Relaxed surfaces of CsC7Bi3 (Pc)

Miller indices refer to the conventional cell with roughly a = 6.5 Å, b = 12.8 Å, c = 13.0 Å, beta = 120.2°. A slab's termination, or an adsorbate's site, needn't be the most stable one. Unless it was free, the lattice is the bulk crystal's, which may come from another functional.

A (111) slab (60 Bi, 140 C and 20 Cs atoms), relaxed in r2SCAN+rVV10 with the first 49 atoms held:
220
Lattice="14.3345 0 0 -5.9837 16.2057 0 0 0 36.8156" pbc="T T F"
C 4.331 2.591 16.159
C 4.712 1.229 16.333
Bi 4.938 11.075 16.287
C 1.903 8.651 16.423
Bi 9.075 6.084 16.479
C 2.389 7.328 16.635
C -0.504 14.716 16.689
C -0.099 13.364 16.875
C 3.295 4.658 17.039
Bi -2.648 7.35 17.141
C 3.691 3.302 17.22
C 0.795 10.688 17.275
C 1.274 9.364 17.485
C 4.432 0.572 17.564
Bi 10.628 3.378 17.723
Bi 7.508 11.501 17.747
Cs -4.892 15.379 17.719
C -1.159 15.421 17.743
Bi 3.431 16.156 17.821
C 2.21 6.707 17.902
Cs 5.704 7.437 17.875
Bi -1.143 4.863 18.09
C 2.648 5.365 18.097
C -0.291 12.739 18.136
Bi 3.472 13.128 18.246
C 0.184 11.411 18.343
Cs 6.891 2.722 18.387
Cs -3.118 10.88 18.441
C 3.417 2.648 18.454
C 3.787 1.283 18.624
C 1.125 8.756 18.761
Bi 12.05 0.621 19.032
C 1.574 7.421 18.962
C -1.392 14.781 18.992
C -0.933 13.448 19.195
C 2.39 4.716 19.335
C 2.767 3.354 19.509
C 0.036 10.803 19.621
Bi 6.04 13.537 19.712
Bi 9.08 5.52 19.799
C 0.5 9.472 19.825
C 3.538 0.636 19.866
C -2.026 15.493 20.055
C 1.339 6.779 20.208
Bi 11.652 6.993 20.174
Bi 1.946 15.263 20.336
C 1.721 5.417 20.382
Bi 6.083 10.272 20.528
C -1.088 12.839 20.472
Bi 10.522 1.632 7.54
Bi 8.423 4.205 8.133
Cs 7.375 9.649 8.53
Cs 1.428 9.651 8.728
C 9.14 0.746 9.048
C 6.31 6.678 8.99
Bi -3.39 14.741 9.068
C 3.516 15.649 9.139
C 6.703 5.426 9.233
Bi 12.698 2.684 9.315
C 3.93 12.685 9.37
Cs 6.578 14.655 9.428
C 4.177 11.45 9.481
C 7.643 2.692 9.617
C 4.837 8.618 9.624
Bi 10.507 7.553 9.651
C 8.125 1.39 9.825
C 5.318 7.304 9.838
Bi -0.906 13.242 9.762
Bi -2.747 10.885 9.886
C 2.902 14.85 10.148
Cs 3.284 2.466 10.183
C 6.233 4.606 10.296
C 3.167 13.463 10.269
Bi 10.465 4.642 10.368
C 6.712 3.269 10.501
C 3.8 10.624 10.559
C 4.127 9.234 10.66
C 7.631 0.621 10.932
C 4.931 6.57 11.029
C 2.046 15.467 11.104
C 5.375 5.228 11.238
Bi -1.533 8.478 11.283
C 2.694 12.697 11.387
C 3.033 11.314 11.54
C 6.318 2.564 11.676
Bi -4.717 12.904 11.653
Bi 8.418 6.974 11.833
C 6.775 1.234 11.883
C 3.759 8.562 11.868
Bi -2.458 14.862 11.894
Bi 11.953 1.449 11.974
C 4.163 7.214 12.041
C 1.581 14.729 12.234
C 1.914 13.353 12.385
C 5.062 4.547 12.456
Bi 0.081 2.949 12.71
C 5.534 3.222 12.67
C 2.639 10.604 12.719
C 3.042 9.247 12.892
C 6.425 0.54 13.074
C 0.833 15.39 13.248
C 3.891 6.553 13.274
Bi 7.936 15.182 13.42
C 4.349 5.223 13.481
C 1.546 12.649 13.567
Bi 10.728 7.207 13.705
C 1.925 11.282 13.737
Bi 6.479 11.729 13.671
Cs 8.909 3.247 13.786
Cs -1.758 11.254 13.823
C 5.267 2.557 13.896
Bi 1.87 0.802 13.951
Bi 6.724 8.757 14.001
C 5.696 1.213 14.089
C 2.774 8.589 14.12
Cs 0.029 6.516 14.259
C 3.238 7.254 14.321
Cs 4.175 14.684 14.298
C 0.487 14.699 14.44
C 0.861 13.335 14.608
C 4.143 4.587 14.732
Bi 9.089 12.604 14.839
C 4.583 3.249 14.931
C 1.643 10.617 14.964
C 2.088 9.278 15.161
C 5.395 0.537 15.299
C -0.21 15.384 15.474
C 3.049 6.626 15.584
Bi 9.194 9.216 15.553
Bi 0.329 2.865 15.77
C 3.499 5.293 15.786
C 0.574 12.668 15.831
Bi 12.146 1.278 15.901
C 0.988 11.318 16.018
C 2.463 2.681 20.72
C -0.601 11.515 20.681
C 2.859 1.327 20.906
C 0.293 8.834 21.077
C 0.677 7.476 21.255
Bi 8.661 11.512 21.317
C -2.224 14.857 21.31
C -1.734 13.539 21.527
C 1.395 4.732 21.584
C 1.763 3.366 21.752
Bi 7.542 7.575 21.81
Cs 12.249 3.343 21.886
Bi 6.114 4.133 21.944
C -0.785 10.881 21.94
Bi 4.384 15.794 21.963
C 2.605 0.668 22.141
C -0.36 9.534 22.129
Cs 2.68 11.763 22.109
Bi 6.327 1.133 22.398
Bi 10.085 9.066 22.409
C -2.893 15.551 22.355
C 0.346 6.793 22.459
C 0.694 5.417 22.618
Cs 3.732 7.055 22.84
C -1.887 12.918 22.796
Bi 8.861 4.9 22.872
Cs 7.9 14.892 22.907
C 1.451 2.687 22.962
C -1.422 11.584 22.998
C 1.905 1.347 23.171
C -0.65 8.861 23.346
C -0.336 7.481 23.492
C -3.052 14.927 23.625
Bi 8.857 1.618 23.85
C 0.337 4.725 23.806
C -2.535 13.62 23.846
C 0.723 3.361 23.972
Bi 5.978 9.82 24.105
C -1.64 10.934 24.244
Bi 8.634 11.135 24.338
C 1.697 0.705 24.428
C -1.294 9.559 24.397
Bi 4.611 3.477 24.527
C -0.729 6.775 24.668
C -3.754 15.606 24.666
C -0.412 5.4 24.815
Bi 2.722 14.835 24.791
C -2.696 12.991 25.118
C 0.404 2.677 25.183
C -2.261 11.651 25.305
C 0.927 1.366 25.429
C -1.654 8.856 25.59
C -1.407 7.448 25.714
Bi 5.389 15.848 25.661
C -3.931 14.965 25.936
C -0.833 4.708 25.992
Bi 3.887 11.759 25.96
Bi 7.201 3.961 26.062
C -0.378 3.37 26.151
Cs 9.01 7.581 26.153
C -3.367 13.664 26.172
Bi 2.556 8.101 26.308
Cs 5.176 0.056 26.496
C -2.266 9.609 26.632
C -2.517 11.006 26.554
Bi 6.47 13.15 26.632
C 0.719 0.705 26.692
Bi 3.134 5.203 26.705
C -1.814 6.659 26.892
C -1.598 5.287 27.024
Bi 5.211 9.213 27.016
C -4.669 15.662 26.955
C -0.542 2.595 27.3
C -3.463 12.959 27.473
C -0.092 1.462 27.551
C -2.575 8.796 27.743
C -3.018 11.662 27.696
C -2.408 7.565 27.815
Bi 2.299 13.834 27.788
Bi 5.748 5.704 28.134
C -4.701 14.953 28.173
Cs 10.714 3.057 28.291
C -4.136 13.862 28.316
Bi 4.937 14.981 28.545
Bi 6.621 2.944 28.773
Cs -0.056 10.593 28.81

A (10-2) slab (36 Bi, 84 C and 12 Cs atoms), relaxed in r2SCAN+rVV10 with the first 52 atoms held:
132
Lattice="13.0282 0 0 0 12.7513 0 0 0 32.8254" pbc="T T F"
C 0.671 6.264 13.044
C 7.185 6.488 13.044
C 12.301 6.284 13.312
C 5.787 6.467 13.312
C 3.002 6.32 13.851
C 9.516 6.431 13.851
C 1.607 6.271 14.121
C 8.122 6.48 14.121
Cs 0.12 2.942 14.745
C 11.845 6.324 14.661
C 5.331 6.427 14.661
Cs 6.634 9.809 14.745
Bi 9.788 0.056 14.773
Bi 3.274 12.695 14.773
C 3.936 6.353 14.93
C 10.45 6.398 14.93
Bi 9.125 2.941 15.164
Bi 2.611 9.81 15.164
C 1.151 6.281 15.471
C 7.665 6.47 15.471
C 12.783 6.32 15.741
C 6.269 6.431 15.741
Cs 4.933 3.272 15.772
Cs 11.447 9.479 15.772
C 3.481 6.3 16.279
C 9.995 6.451 16.279
C 2.086 6.277 16.549
C 8.6 6.475 16.549
C 5.814 6.366 17.089
C 12.328 6.385 17.089
C 4.418 6.299 17.357
C 10.932 6.453 17.357
Bi 1.714 0.831 17.612
Bi 8.228 11.92 17.612
Bi 11.479 0.043 17.677
Bi 4.965 12.709 17.677
Bi 7.892 2.118 17.838
Bi 1.378 10.633 17.838
C 1.628 6.301 17.897
C 8.143 6.451 17.897
Bi 10.827 2.933 18.055
Bi 4.313 9.818 18.055
C 0.235 6.374 18.166
C 6.749 6.377 18.166
C 3.961 6.264 18.705
C 10.475 6.488 18.705
C 2.564 6.284 18.974
C 9.078 6.467 18.974
C 6.293 6.32 19.513
C 12.807 6.431 19.513
C 4.898 6.271 19.783
C 11.412 6.48 19.783
Cs 2.551 3.529 8.339
Cs 9.066 9.222 8.339
C 6.174 6.353 8.352
C 12.688 6.398 8.352
Cs 9.933 3.381 8.616
C 4.952 6.36 8.575
C 11.466 6.391 8.575
Cs 3.419 9.371 8.616
C 8.63 6.279 8.961
C 2.116 6.472 8.961
Bi 12.895 0.467 9.078
Bi 6.381 12.285 9.078
C 7.273 6.331 9.25
C 0.759 6.421 9.25
Bi 6.154 2.46 9.279
Bi 12.668 10.291 9.279
C 4.364 6.394 9.855
C 10.878 6.357 9.855
C 9.482 6.34 10.084
C 2.968 6.412 10.084
C 0.218 6.348 10.619
C 6.732 6.403 10.619
C 11.847 6.335 10.896
C 5.333 6.416 10.896
C 2.526 6.358 11.44
C 9.04 6.394 11.44
C 1.136 6.315 11.7
C 7.65 6.437 11.7
Bi 1.436 0.509 11.825
Bi 11.144 0.716 11.772
Bi 4.63 12.035 11.772
Bi 7.95 12.243 11.825
Bi 4.599 2.264 11.919
Bi 11.113 10.487 11.919
Bi 7.696 2.465 12.093
Bi 1.182 10.286 12.093
C 11.374 6.325 12.244
C 4.86 6.426 12.244
C 3.465 6.364 12.509
C 9.979 6.387 12.509
C 2.1 6.324 20.316
C 8.614 6.427 20.316
Cs 3.739 2.94 20.362
Cs 10.253 9.811 20.362
Bi 0.354 0.121 20.565
C 7.218 6.338 20.583
C 0.704 6.414 20.583
Bi 6.868 12.63 20.565
C 4.429 6.25 21.127
C 10.943 6.501 21.127
Bi 12.731 3.012 21.158
Bi 6.217 9.74 21.158
C 3.036 6.285 21.39
C 9.55 6.467 21.39
Cs 8.537 3.259 21.912
C 6.747 6.276 21.933
C 0.232 6.476 21.933
Cs 2.023 9.492 21.912
C 5.343 6.224 22.211
C 11.858 6.528 22.211
C 2.594 6.318 22.748
C 9.108 6.434 22.748
C 7.71 6.31 22.982
C 1.196 6.441 22.982
Bi 2.394 0.299 23.275
Bi 5.328 0.838 23.297
Bi 11.842 11.913 23.297
Bi 8.908 12.452 23.275
C 4.805 6.194 23.58
C 11.319 6.557 23.58
Bi 1.551 3.116 23.709
Bi 8.065 9.635 23.709
Bi 11.754 2.111 23.91
C 3.442 6.245 23.862
C 9.957 6.506 23.862
Bi 5.24 10.64 23.91
C 7.124 6.223 24.251
C 0.61 6.529 24.251
C 5.904 6.162 24.465
C 12.418 6.589 24.465

A (10-2) slab (48 Bi, 112 C and 16 Cs atoms), relaxed in r2SCAN+rVV10 with the first 48 atoms held:
176
Lattice="13.0282 0 0 0 12.7513 0 0 0 38.4869" pbc="T T F"
C 3.481 6.3 16.279
C 9.995 6.451 16.279
C 2.086 6.277 16.549
C 8.6 6.475 16.549
C 5.814 6.366 17.089
C 12.328 6.385 17.089
C 4.418 6.299 17.357
C 10.932 6.453 17.357
Bi 1.714 0.831 17.612
Bi 8.228 11.92 17.612
Bi 11.479 0.043 17.677
Bi 4.965 12.709 17.677
Bi 7.892 2.118 17.838
Bi 1.378 10.633 17.838
C 1.628 6.301 17.897
C 8.143 6.451 17.897
Bi 10.827 2.933 18.055
Bi 4.313 9.818 18.055
C 0.235 6.374 18.166
C 6.749 6.377 18.166
C 3.961 6.264 18.705
C 10.475 6.488 18.705
C 2.564 6.284 18.974
C 9.078 6.467 18.974
C 6.293 6.32 19.513
C 12.807 6.431 19.513
C 4.898 6.271 19.783
C 11.412 6.48 19.783
C 2.108 6.324 20.322
C 8.622 6.427 20.322
Bi 0.05 0.056 20.434
Cs 3.411 2.942 20.407
Cs 9.925 9.809 20.407
Bi 6.564 12.695 20.434
C 0.713 6.398 20.591
C 7.227 6.353 20.591
Bi 12.416 2.941 20.826
Bi 5.902 9.81 20.826
C 4.442 6.281 21.132
C 10.956 6.47 21.132
Cs 8.224 3.272 21.434
C 3.046 6.32 21.402
C 9.56 6.431 21.402
Cs 1.71 9.479 21.434
C 6.772 6.3 21.941
C 0.258 6.451 21.941
C 5.377 6.277 22.211
C 11.891 6.475 22.211
Cs 2.753 3.602 8.157
Cs 9.267 9.149 8.157
C 6.194 6.261 8.374
C 12.708 6.49 8.374
Cs 10.071 3.465 8.497
Cs 3.557 9.286 8.497
C 4.97 6.271 8.588
C 11.484 6.481 8.588
Bi 0.018 0.655 8.884
Bi 6.532 12.096 8.884
C 8.653 6.281 8.976
C 2.139 6.471 8.976
Bi 6.338 2.272 9.058
Bi 12.852 10.479 9.058
C 7.296 6.274 9.265
C 0.782 6.477 9.265
C 4.383 6.321 9.871
C 10.897 6.43 9.871
C 2.988 6.387 10.098
C 9.502 6.364 10.098
C 6.751 6.325 10.635
C 0.237 6.427 10.635
C 5.352 6.334 10.911
C 11.866 6.417 10.911
C 2.544 6.366 11.454
C 9.058 6.386 11.454
Bi 4.634 2.213 11.609
Bi 11.148 10.538 11.609
Bi 1.426 0.629 11.678
Bi 11.182 0.768 11.652
C 1.153 6.375 11.716
C 7.667 6.376 11.716
Bi 4.668 11.984 11.652
Bi 7.94 12.122 11.678
Bi 7.76 2.364 11.852
Bi 1.246 10.387 11.852
C 4.879 6.362 12.259
C 11.393 6.389 12.259
C 3.481 6.344 12.523
C 9.995 6.407 12.523
C 0.687 6.334 13.063
C 7.201 6.417 13.063
C 5.806 6.399 13.33
C 12.32 6.352 13.33
C 3.016 6.317 13.864
C 9.53 6.434 13.864
C 1.618 6.299 14.132
C 8.132 6.452 14.132
Bi 9.719 0.047 14.567
Cs 0.02 2.907 14.615
Cs 6.534 9.845 14.615
Bi 3.205 12.704 14.567
C 11.854 6.348 14.674
C 5.34 6.403 14.674
C 3.945 6.341 14.939
C 10.459 6.41 14.939
Bi 9.134 2.871 15.131
Bi 2.62 9.88 15.131
Cs 5.114 3.153 15.334
Cs 11.628 9.598 15.334
C 1.155 6.291 15.477
C 7.669 6.46 15.477
C 12.789 6.329 15.748
C 6.275 6.422 15.748
C 2.582 6.391 22.744
C 9.096 6.361 22.744
C 7.702 6.29 23.01
C 1.188 6.461 23.01
Bi 4.958 0.836 23.395
Bi 11.472 11.915 23.395
Bi 1.995 0.208 23.629
Bi 11.333 2.151 23.614
C 4.906 6.301 23.55
C 11.421 6.451 23.55
Bi 4.819 10.6 23.614
Bi 8.509 12.544 23.629
Bi 1.159 3.014 23.803
C 3.514 6.379 23.814
C 10.028 6.372 23.814
Bi 7.673 9.738 23.803
C 7.235 6.243 24.355
C 0.721 6.508 24.355
C 5.833 6.269 24.62
C 12.348 6.482 24.62
C 9.56 6.308 25.154
C 3.046 6.443 25.154
C 8.164 6.245 25.421
C 1.65 6.506 25.421
C 5.365 6.297 25.961
C 11.879 6.454 25.961
Cs 7.195 2.865 26.178
C 3.968 6.399 26.225
C 10.483 6.352 26.225
Cs 0.681 9.886 26.178
Bi 3.889 0.004 26.538
Bi 10.403 12.747 26.538
C 7.694 6.216 26.768
C 1.18 6.535 26.768
Bi 3.168 2.916 26.976
C 6.3 6.232 27.033
C 12.814 6.519 27.033
Bi 9.682 9.835 26.976
C 10.01 6.305 27.576
C 3.496 6.446 27.576
Cs 11.95 3.348 27.946
C 8.607 6.208 27.852
C 2.093 6.544 27.852
Cs 5.436 9.403 27.946
C 5.855 6.221 28.391
C 12.369 6.53 28.391
C 4.455 6.359 28.623
C 10.969 6.392 28.623
Bi 5.828 0.302 29.187
Bi 8.803 0.856 29.232
C 8.066 6.146 29.22
C 1.551 6.606 29.22
Bi 2.289 11.895 29.232
Bi 12.342 12.45 29.187
Bi 4.973 3.155 29.51
C 6.7 6.128 29.508
C 0.186 6.623 29.508
Bi 11.487 9.596 29.51
Bi 2.168 2.099 29.756
Bi 8.682 10.652 29.756
C 10.381 6.294 29.892
C 3.867 6.458 29.892
C 9.165 6.166 30.107
C 2.651 6.585 30.107

A (100) slab (36 Bi, 84 C and 12 Cs atoms), relaxed in r2SCAN+rVV10 with the first 52 atoms held:
132
Lattice="13.0294 0 0 0 12.7513 0 0 0 32.826" pbc="T T F"
C 5.454 6.32 13.043
C 11.969 6.431 13.043
C 4.057 6.385 13.314
C 10.572 6.366 13.314
C 7.778 6.271 13.851
C 1.264 6.48 13.851
C 6.38 6.281 14.122
C 12.894 6.47 14.122
C 3.585 6.374 14.66
C 10.099 6.377 14.66
C 8.703 6.32 14.93
C 2.188 6.431 14.93
Bi 0.854 2.941 15.239
Bi 7.369 9.81 15.239
Bi 10.949 2.118 15.49
C 5.905 6.277 15.468
C 12.42 6.475 15.468
Bi 4.435 10.633 15.49
Bi 1.522 0.056 15.621
Bi 8.037 12.695 15.621
Bi 4.797 0.831 15.671
C 4.507 6.301 15.737
C 11.022 6.451 15.737
Bi 11.312 11.92 15.671
C 1.713 6.398 16.275
C 8.228 6.353 16.275
C 6.83 6.3 16.547
C 0.315 6.451 16.547
C 4.034 6.284 17.083
C 10.549 6.467 17.083
C 2.637 6.324 17.354
C 9.152 6.427 17.354
Cs 7.989 3.272 17.558
Cs 1.474 9.479 17.558
C 6.357 6.299 17.894
C 12.872 6.453 17.894
Bi 12.213 2.933 18.148
Bi 5.699 9.818 18.148
C 4.959 6.264 18.165
C 11.474 6.488 18.165
Bi 12.864 0.043 18.528
Cs 3.208 2.942 18.528
Cs 9.723 9.809 18.528
Bi 6.35 12.709 18.528
C 2.163 6.32 18.703
C 8.677 6.431 18.703
C 0.765 6.385 18.975
C 7.28 6.366 18.975
C 4.487 6.271 19.512
C 11.001 6.48 19.512
C 3.088 6.281 19.783
C 9.603 6.47 19.783
C 10.971 6.186 8.354
C 4.457 6.565 8.354
C 9.753 6.206 8.58
C 3.239 6.545 8.58
C 0.397 6.317 8.97
C 6.911 6.435 8.97
C 12.065 6.264 9.246
C 5.55 6.487 9.246
Bi 1.737 2.136 9.416
Bi 8.252 10.615 9.416
Bi 4.579 3.047 9.619
Bi 11.094 9.704 9.619
C 9.157 6.251 9.842
C 2.642 6.501 9.842
Bi 5.427 0.254 10.035
Bi 8.347 0.821 9.976
Bi 1.832 11.931 9.976
Bi 11.941 12.497 10.035
C 7.761 6.311 10.078
C 1.246 6.44 10.078
C 11.524 6.331 10.613
C 5.01 6.421 10.613
C 10.121 6.282 10.892
C 3.606 6.469 10.892
C 7.314 6.283 11.434
C 0.8 6.469 11.434
Cs 11.606 3.212 11.53
Cs 5.091 9.539 11.53
C 5.923 6.326 11.696
C 12.437 6.425 11.696
Bi 2.75 2.988 12.18
C 9.648 6.291 12.243
C 3.133 6.46 12.243
Bi 9.265 9.763 12.18
C 8.248 6.26 12.509
C 1.733 6.491 12.509
Bi 3.347 0.094 12.764
Bi 9.862 12.657 12.764
Cs 6.796 2.941 12.917
Cs 0.282 9.81 12.917
C 0.293 6.391 20.317
C 6.808 6.36 20.317
C 5.41 6.321 20.582
C 11.924 6.43 20.582
C 2.616 6.341 21.127
C 9.131 6.41 21.127
Bi 11.241 2.232 21.292
Bi 4.726 10.519 21.292
Bi 8.14 2.325 21.429
C 1.226 6.37 21.39
C 7.741 6.382 21.39
Bi 1.625 10.427 21.429
Bi 1.497 0.656 21.511
Bi 4.783 0.751 21.509
Bi 11.298 12 21.509
Bi 8.011 12.095 21.511
C 4.93 6.382 21.929
C 11.444 6.369 21.929
C 3.529 6.398 22.208
C 10.044 6.354 22.208
C 0.777 6.386 22.746
C 7.292 6.365 22.746
C 12.41 6.312 22.967
C 5.895 6.439 22.967
C 9.493 6.269 23.577
C 2.978 6.482 23.577
C 8.136 6.293 23.87
C 1.621 6.459 23.87
Bi 9.716 2.361 24.085
Bi 3.201 10.39 24.085
Bi 3.213 0.576 24.246
C 11.822 6.196 24.247
C 5.307 6.555 24.247
Bi 9.727 12.175 24.246
Cs 0.554 3.519 24.538
C 10.597 6.19 24.46
C 4.083 6.561 24.46
Cs 7.068 9.232 24.538
Cs 6.141 3.56 24.687
Cs 12.656 9.191 24.687

A (100) slab (48 Bi, 112 C and 16 Cs atoms), relaxed in r2SCAN+rVV10 with the first 48 atoms held:
176
Lattice="13.0294 0 0 0 12.7513 0 0 0 38.487" pbc="T T F"
C 1.713 6.398 16.275
C 8.228 6.353 16.275
C 6.83 6.3 16.547
C 0.315 6.451 16.547
C 4.034 6.284 17.083
C 10.549 6.467 17.083
C 2.637 6.324 17.354
C 9.152 6.427 17.354
Cs 7.989 3.272 17.558
Cs 1.474 9.479 17.558
C 6.357 6.299 17.894
C 12.872 6.453 17.894
Bi 12.213 2.933 18.148
Bi 5.699 9.818 18.148
C 4.959 6.264 18.165
C 11.474 6.488 18.165
Bi 12.864 0.043 18.528
Cs 3.208 2.942 18.528
Cs 9.723 9.809 18.528
Bi 6.35 12.709 18.528
C 2.163 6.32 18.703
C 8.677 6.431 18.703
C 0.765 6.385 18.975
C 7.28 6.366 18.975
C 4.487 6.271 19.512
C 11.001 6.48 19.512
C 3.088 6.281 19.783
C 9.603 6.47 19.783
C 0.293 6.374 20.321
C 6.807 6.377 20.321
C 5.411 6.32 20.591
C 11.926 6.431 20.591
Bi 10.592 2.941 20.9
Bi 4.077 9.81 20.9
C 2.613 6.277 21.129
C 9.128 6.475 21.129
Bi 7.658 2.118 21.151
Bi 1.143 10.633 21.151
Bi 11.259 0.056 21.282
Bi 1.506 0.831 21.332
Bi 8.02 11.92 21.332
Bi 4.745 12.695 21.282
C 1.216 6.301 21.398
C 7.73 6.451 21.398
C 4.936 6.353 21.936
C 11.451 6.398 21.936
C 3.538 6.3 22.208
C 10.053 6.451 22.208
C 10.96 6.207 8.368
C 4.446 6.545 8.368
C 9.742 6.233 8.594
C 3.227 6.519 8.594
C 0.387 6.311 8.982
C 6.902 6.441 8.982
C 12.054 6.276 9.261
C 5.54 6.476 9.261
Bi 1.791 2.139 9.362
Bi 8.305 10.612 9.362
Bi 4.62 3.056 9.585
Bi 11.135 9.695 9.585
Bi 8.428 0.824 9.846
Bi 1.914 11.927 9.846
Bi 5.47 0.245 9.928
C 9.147 6.277 9.858
C 2.632 6.475 9.858
Bi 11.985 12.506 9.928
C 7.749 6.327 10.092
C 1.234 6.424 10.092
C 4.999 6.4 10.629
C 11.514 6.351 10.629
C 10.11 6.306 10.905
C 3.595 6.445 10.905
Cs 11.68 3.25 11.397
C 7.303 6.292 11.448
C 0.789 6.46 11.448
Cs 5.165 9.502 11.397
C 5.911 6.318 11.713
C 12.425 6.433 11.713
Bi 2.837 2.929 12.15
Bi 9.351 9.823 12.15
C 9.638 6.305 12.257
C 3.123 6.446 12.257
C 8.238 6.272 12.522
C 1.723 6.479 12.522
Bi 3.502 0.018 12.585
Bi 10.016 12.733 12.585
Cs 6.912 2.938 12.833
Cs 0.397 9.814 12.833
C 5.442 6.316 13.063
C 11.957 6.435 13.063
C 4.045 6.385 13.329
C 10.56 6.366 13.329
C 7.77 6.274 13.864
C 1.256 6.477 13.864
C 6.369 6.28 14.131
C 12.883 6.471 14.131
C 3.577 6.374 14.671
C 10.092 6.377 14.671
C 8.698 6.322 14.935
C 2.184 6.43 14.935
Bi 0.923 2.917 15.2
Bi 7.437 9.835 15.2
Bi 11.044 2.108 15.414
Bi 4.529 10.643 15.414
Bi 1.633 0.073 15.451
Bi 4.862 0.849 15.55
C 5.9 6.279 15.477
C 12.415 6.472 15.477
Bi 11.377 11.902 15.55
Bi 8.148 12.678 15.451
C 4.505 6.303 15.742
C 11.019 6.448 15.742
C 0.745 6.294 22.74
C 7.26 6.457 22.74
C 12.378 6.337 23.008
C 5.863 6.414 23.008
C 3.069 6.296 23.549
C 9.584 6.455 23.549
Cs 4.889 3.164 23.648
Cs 11.404 9.587 23.648
Bi 8.961 2.884 23.832
C 1.673 6.278 23.815
C 8.188 6.474 23.815
Bi 2.446 9.867 23.832
Cs 12.895 2.923 24.282
Cs 6.381 9.828 24.282
Bi 9.68 0.086 24.392
C 5.394 6.395 24.356
C 11.909 6.356 24.356
Bi 3.165 12.665 24.392
C 3.995 6.339 24.625
C 10.51 6.412 24.625
C 1.203 6.314 25.158
C 7.718 6.437 25.158
C 6.323 6.393 25.426
C 12.838 6.359 25.426
C 3.525 6.326 25.967
C 10.04 6.426 25.967
C 2.126 6.332 26.23
C 8.641 6.419 26.23
C 5.851 6.328 26.773
C 12.366 6.423 26.773
C 4.46 6.314 27.038
C 10.975 6.438 27.038
Bi 8.014 2.166 27.109
Bi 1.499 10.586 27.109
Bi 1.563 0.83 27.288
Bi 11.332 0.758 27.31
Bi 8.078 11.921 27.288
Bi 4.817 11.993 27.31
Bi 4.897 2.223 27.386
Bi 11.412 10.529 27.386
C 1.65 6.401 27.578
C 8.165 6.35 27.578
C 6.765 6.29 27.854
C 0.25 6.462 27.854
C 4.012 6.299 28.395
C 10.526 6.452 28.395
C 9.132 6.343 28.617
C 2.617 6.408 28.617
C 6.214 6.201 29.223
C 12.729 6.55 29.223
C 4.858 6.212 29.518
C 11.372 6.539 29.518
Bi 6.607 2.181 29.934
C 8.546 6.215 29.898
C 2.032 6.536 29.898
Bi 0.093 10.57 29.934
Bi 0.134 0.757 30.067
C 7.322 6.159 30.101
C 0.807 6.593 30.101
Bi 6.649 11.995 30.067
Cs 10.406 3.599 30.237
Cs 3.891 9.152 30.237
Cs 3.078 3.649 30.613
Cs 9.593 9.102 30.613
